Relaxed structures: P-3m1 BaMg2P2(0001) on F-43m GaSb(111)A

4 cells of BaMg2P2(0001) on 4 of GaSb(111)A, with [2-1-10] along [10-1]; the film is strained by −0.7% and −0.7% in the plane and +0.4% along its normal. The learned potential PET-MAD placed the film on the substrate, for up to three pairs of terminations. DFT then relaxed up to 6 Å on each side of the interface, with the rest of the substrate held and the rest of the film rigid, and the same atoms of each slab alone.

The interface (12 Ba, 28 Ga, 24 Mg, 24 P and 28 Sb atoms), relaxed in r2SCAN+rVV10:
116
Lattice="8.6404 0 0 -4.3202 7.4828 0 0 0 60.48" pbc="T T F"
Ga 6.496 1.234 7.35
Sb -2.151 6.231 8.466
Sb -0.083 2.436 8.733
Sb 4.427 2.434 8.727
Sb 2.173 6.338 8.733
Ga 2.172 3.735 9.307
Ga -2.151 3.876 9.654
Ga -4.188 7.411 9.655
Ga -0.111 7.408 9.652
Sb 2.162 3.74 12.121
Sb -2.159 3.747 12.294
Sb -4.312 7.479 12.293
Sb -0.005 7.479 12.292
Ga 2.16 1.247 13.128
Ga 6.48 1.247 13.128
Ga 0 4.989 13.128
Ga 4.32 4.989 13.128
Sb 2.16 1.247 15.773
Sb 6.48 1.247 15.773
Sb 0 4.989 15.773
Sb 4.32 4.989 15.773
Ga 0 2.494 16.655
Ga 4.32 2.494 16.655
Ga -2.16 6.236 16.655
Ga 2.16 6.236 16.655
Sb 0 2.494 19.301
Sb 4.32 2.494 19.301
Sb -2.16 6.236 19.301
Sb 2.16 6.236 19.301
Ga 0 0 20.183
Ga 4.32 0 20.183
Ga -2.16 3.741 20.183
Ga 2.16 3.741 20.183
Sb 0 0 22.828
Sb 4.32 0 22.828
Sb -2.16 3.741 22.828
Sb 2.16 3.741 22.828
Ga 2.16 1.247 23.71
Ga 6.48 1.247 23.71
Ga 0 4.989 23.71
Ga 4.32 4.989 23.71
Sb 2.137 1.244 26.341
Sb 6.497 1.234 26.344
Sb 4.306 5.002 26.341
Sb -0.024 4.998 26.388
Ga 4.318 2.489 27.132
Ga -0.004 2.499 27.262
Ga -2.193 6.248 27.274
Ga 2.149 6.231 27.263
Sb 4.332 2.474 29.766
Sb 0.008 2.272 29.909
Sb 2.352 6.338 29.911
Sb -2.465 6.395 29.922
Ga -2.096 3.803 30.574
Ga 2.105 3.77 30.587
Ga -0.037 7.372 30.574
Mg 6.675 1.111 32.247
Mg 1.919 1.109 32.26
Mg 4.304 5.229 32.266
Mg -0.019 4.977 32.398
P 4.296 0.009 33.041
P 2.158 3.721 33.043
P 6.442 3.722 33.041
P 4.294 7.475 33.461
Ba 4.303 2.481 35.171
Ba -0.021 2.497 35.267
Ba -2.17 6.219 35.267
Ba 2.127 6.219 35.267
P 2.141 1.235 37.351
P 6.461 1.235 37.351
P -0.019 4.977 37.351
P 4.301 4.977 37.351
Mg 2.141 3.729 38.111
Mg 6.461 3.729 38.111
Mg -0.019 7.471 38.111
Mg 4.301 7.471 38.111
Mg 2.141 1.235 39.973
Mg 6.461 1.235 39.973
Mg -0.019 4.976 39.973
Mg 4.301 4.976 39.973
P 2.141 3.729 40.733
P 6.461 3.729 40.733
P -0.019 7.471 40.733
P 4.301 7.471 40.733
Ba -0.019 2.482 42.847
Ba 4.301 2.482 42.847
Ba -2.179 6.224 42.847
Ba 2.141 6.224 42.847
P 2.141 1.235 44.961
P 6.461 1.235 44.961
P -0.019 4.977 44.961
P 4.301 4.977 44.961
Mg 2.141 3.729 45.721
Mg 6.461 3.729 45.721
Mg -0.019 7.471 45.721
Mg 4.301 7.471 45.721
Mg 2.141 1.235 47.583
Mg 6.461 1.235 47.583
Mg -0.019 4.976 47.583
Mg 4.301 4.976 47.583
P 2.141 3.729 48.343
P 6.461 3.729 48.343
P -0.019 7.471 48.343
P 4.301 7.471 48.343
Ba -0.018 2.485 50.439
Ba 4.302 2.485 50.439
Ba -2.178 6.227 50.439
Ba 2.142 6.227 50.439
P 2.137 1.235 52.627
P 6.457 1.235 52.627
P -0.023 4.976 52.627
P 4.297 4.976 52.627
Mg 2.135 3.731 53.192
Mg 6.455 3.731 53.192
Mg -0.025 7.472 53.192
Mg 4.295 7.472 53.192

The strained slab of P-3m1 BaMg2P2(0001) alone (12 Ba, 24 Mg and 24 P atoms), relaxed in r2SCAN+rVV10:
60
Lattice="8.6404 0 0 -4.3202 7.4828 0 0 0 34.56" pbc="T T F"
Mg 2.138 1.23 6.918
Mg 6.458 1.229 6.918
Mg -0.022 4.97 6.918
Mg 4.298 4.97 6.918
P 2.138 3.723 7.495
P 6.458 3.724 7.495
P -0.023 7.465 7.494
P 4.298 7.465 7.495
Ba -0.02 2.474 9.668
Ba 4.301 2.475 9.668
Ba -2.179 6.215 9.667
Ba 2.14 6.216 9.668
P 2.141 1.227 11.782
P 6.461 1.227 11.782
P -0.019 4.969 11.782
P 4.301 4.969 11.782
Mg 2.141 3.722 12.542
Mg 6.461 3.722 12.542
Mg -0.019 7.463 12.542
Mg 4.301 7.463 12.542
Mg 2.141 1.227 14.403
Mg 6.461 1.227 14.403
Mg -0.019 4.969 14.403
Mg 4.301 4.969 14.403
P 2.141 3.722 15.163
P 6.461 3.722 15.163
P -0.019 7.463 15.163
P 4.301 7.463 15.163
Ba -0.019 2.474 17.277
Ba 4.301 2.474 17.277
Ba -2.179 6.216 17.277
Ba 2.141 6.216 17.277
P 2.141 1.227 19.392
P 6.461 1.227 19.392
P -0.019 4.969 19.392
P 4.301 4.969 19.392
Mg 2.141 3.722 20.152
Mg 6.461 3.722 20.152
Mg -0.019 7.463 20.152
Mg 4.301 7.463 20.152
Mg 2.141 1.227 22.013
Mg 6.461 1.227 22.013
Mg -0.019 4.969 22.013
Mg 4.301 4.969 22.013
P 2.141 3.722 22.773
P 6.461 3.722 22.773
P -0.019 7.463 22.773
P 4.301 7.463 22.773
Ba -0.018 2.477 24.869
Ba 4.303 2.477 24.869
Ba -2.178 6.219 24.869
Ba 2.143 6.219 24.869
P 2.137 1.227 27.058
P 6.457 1.227 27.058
P -0.023 4.969 27.058
P 4.297 4.969 27.058
Mg 2.135 3.723 27.623
Mg 6.455 3.723 27.623
Mg -0.025 7.464 27.623
Mg 4.295 7.464 27.623

The interface (12 Ba, 28 Ga, 24 Mg, 24 P and 28 Sb atoms), relaxed in r2SCAN+rVV10:
116
Lattice="8.6404 0 0 -4.3202 7.4828 0 0 0 60.48" pbc="T T F"
Sb 4.328 2.41 7.043
Sb -2.087 6.268 7.048
Sb 2.109 6.266 7.053
Ga 0.008 7.478 8.245
Ga 2.681 4.026 8.271
Ga 5.975 4.029 8.271
Ga 4.331 6.895 8.273
Sb 0.008 0.006 10.865
Sb -2.148 3.733 10.866
Sb 2.162 3.735 10.866
Sb 0.007 7.478 10.892
Ga 2.177 1.242 11.76
Ga 6.477 1.24 11.759
Ga 0.006 4.994 11.759
Ga 4.328 4.988 11.775
Sb 2.16 1.247 14.417
Sb 6.48 1.247 14.417
Sb 0 4.989 14.417
Sb 4.32 4.989 14.417
Ga 0 2.494 15.299
Ga 4.32 2.494 15.299
Ga -2.16 6.236 15.299
Ga 2.16 6.236 15.299
Sb 0 2.494 17.945
Sb 4.32 2.494 17.945
Sb -2.16 6.236 17.945
Sb 2.16 6.236 17.945
Ga 0 0 18.826
Ga 4.32 0 18.826
Ga -2.16 3.741 18.826
Ga 2.16 3.741 18.826
Sb 0 0 21.472
Sb 4.32 0 21.472
Sb -2.16 3.741 21.472
Sb 2.16 3.741 21.472
Ga 2.16 1.247 22.354
Ga 6.48 1.247 22.354
Ga 0 4.989 22.354
Ga 4.32 4.989 22.354
Sb 2.16 1.247 25
Sb 6.48 1.247 25
Sb 0 4.989 25
Sb 4.32 4.989 25
Ga -0.003 2.498 25.629
Ga -2.183 6.234 25.938
Ga 2.172 6.232 25.946
Ga 4.315 2.519 25.987
Sb 0.016 2.309 28.205
Sb -2.098 6.291 28.626
Sb 2.083 6.271 28.622
Sb 4.331 2.451 28.704
Ga -2.015 3.727 29.254
Ga 2.022 3.716 29.298
Ga 4.3 7.469 29.551
Ga -0.005 7.475 29.798
Sb -0.033 3.079 31.267
Mg 4.285 0.122 32.445
Mg -0.037 0.154 32.477
Mg 2.397 3.753 32.6
Mg 6.175 3.757 32.615
P -0.039 4.921 33.17
P 4.28 5.172 33.335
P 2.161 1.311 33.401
P 6.402 1.314 33.406
Ba -0.039 2.532 35.44
Ba -2.202 6.307 35.433
Ba 2.112 6.307 35.432
Ba 4.277 2.55 35.503
P 4.275 0.058 37.568
P 8.595 0.058 37.568
P 2.115 3.8 37.568
P 6.435 3.8 37.568
Mg 2.115 1.305 38.328
Mg 6.435 1.305 38.328
Mg -0.045 5.047 38.328
Mg 4.275 5.047 38.328
Mg 4.275 0.058 40.19
Mg 8.595 0.058 40.19
Mg 2.115 3.8 40.19
Mg 6.435 3.8 40.19
P 2.115 1.305 40.95
P 6.435 1.305 40.95
P -0.045 5.047 40.95
P 4.275 5.047 40.95
Ba -0.045 2.553 43.064
Ba 4.275 2.553 43.064
Ba -2.205 6.294 43.064
Ba 2.115 6.294 43.064
P 4.275 0.058 45.178
P 8.595 0.058 45.178
P 2.115 3.8 45.178
P 6.435 3.8 45.178
Mg 2.115 1.305 45.938
Mg 6.435 1.305 45.938
Mg -0.045 5.047 45.938
Mg 4.275 5.047 45.938
Mg 4.275 0.058 47.8
Mg 8.595 0.058 47.8
Mg 2.115 3.8 47.8
Mg 6.435 3.8 47.8
P 2.115 1.305 48.56
P 6.435 1.305 48.56
P -0.045 5.047 48.56
P 4.275 5.047 48.56
Ba -0.047 2.555 50.656
Ba 4.273 2.555 50.656
Ba -2.207 6.297 50.656
Ba 2.113 6.297 50.656
P 4.273 0.055 52.844
P 8.594 0.055 52.844
P 2.113 3.796 52.844
P 6.434 3.796 52.844
Mg 2.111 1.301 53.41
Mg 6.431 1.301 53.41
Mg -0.049 5.042 53.41
Mg 4.271 5.042 53.41
